Relaxed crystal structures

Ag2WO4 (Fd-3m), relaxed in r2SCAN+rVV10:
{"group": "Fd-3m", "origin": 2, "cell": {"a": 9.286}, "sites": [["W", "8a", 0.125, 0.125, 0.125], ["Ag", "16d", 0.5, 0.5, 0.5], ["O", "32e", 0.236, 0.236, 0.236]]}

CsLiWO4 (I-4), relaxed in r2SCAN+rVV10:
{"group": "I-4", "cell": {"a": 5.881, "c": 8.114}, "sites": [["W", "2a", 0, 0, 0], ["Cs", "2b", 0, 0, 0.5], ["Li", "2c", 0, 0.5, 0.25], ["O", "8g", 0.0736, 0.2355, 0.1264]]}

CsLiWO4 (F-43m), relaxed in r2SCAN+rVV10:
{"group": "F-43m", "cell": {"a": 8.393}, "sites": [["W", "4a", 0, 0, 0], ["Cs", "4b", 0.5, 0.5, 0.5], ["Li", "4c", 0.25, 0.25, 0.25], ["O", "16e", 0.122, 0.122, 0.122]]}

CsAgWO4 (I-4), relaxed in PBEsol:
{"group": "I-4", "cell": {"a": 6.192, "c": 7.936}, "sites": [["W", "2a", 0, 0, 0], ["Cs", "2b", 0, 0, 0.5], ["Ag", "2c", 0, 0.5, 0.25], ["O", "8g", 0.1305, 0.1954, 0.1308]]}

CsAgWO4 (I-4), relaxed in r2SCAN+rVV10:
{"group": "I-4", "cell": {"a": 6.147, "c": 7.842}, "sites": [["W", "2a", 0, 0, 0], ["Cs", "2b", 0, 0, 0.5], ["Ag", "2c", 0, 0.5, 0.25], ["O", "8g", 0.1408, 0.1892, 0.1325]]}

Cs2WO3Te (C2/m), relaxed in PBEsol:
{"group": "C2/m", "cell": {"a": 14.32, "b": 6.593, "c": 9.375, "beta": 110.79}, "sites": [["Cs", "4i", 0.9986, 0, 0.1976], ["Cs", "4i", 0.3186, 0, 0.2086], ["W", "4i", 0.3591, 0, 0.8173], ["Te", "4i", 0.1891, 0, 0.5942], ["O", "4i", 0.4583, 0, 0.7483], ["O", "8j", 0.3658, 0.221, 0.9288]]}

Cs2WO3Te (Cmc21), relaxed in r2SCAN+rVV10:
{"group": "Cmc2_1", "cell": {"a": 11.343, "b": 10.588, "c": 7.004}, "sites": [["Cs", "8b", 0.1961, 0.1044, 0], ["W", "4a", 0, 0.1939, 0.4622], ["O", "4a", 0, 0.0563, 0.3192], ["O", "8b", 0.1295, 0.1921, 0.6016], ["Te", "4a", 0, 0.3854, 0.2291]]}

Cs2WO4 (Fddd), relaxed in r2SCAN+rVV10:
{"group": "Fddd", "origin": 2, "cell": {"a": 7.459, "b": 15.465, "c": 11.794}, "sites": [["W", "8a", 0.125, 0.125, 0.125], ["Cs", "16g", 0.125, 0.125, 0.4505], ["O", "32h", 0.9875, 0.0599, 0.2143]]}

Cs2WO4 (Fd-3m), relaxed in r2SCAN+rVV10:
{"group": "Fd-3m", "origin": 2, "cell": {"a": 10.73}, "sites": [["W", "8a", 0.125, 0.125, 0.125], ["Cs", "16d", 0.5, 0.5, 0.5], ["O", "32e", 0.2211, 0.2211, 0.2211]]}

Ag2WO4 (Fddd), relaxed in r2SCAN+rVV10:
{"group": "Fddd", "origin": 2, "cell": {"a": 6.829, "b": 12.356, "c": 10.002}, "sites": [["W", "8a", 0.125, 0.125, 0.125], ["Ag", "16g", 0.125, 0.125, 0.4792], ["O", "32h", 0.9762, 0.0431, 0.231]]}
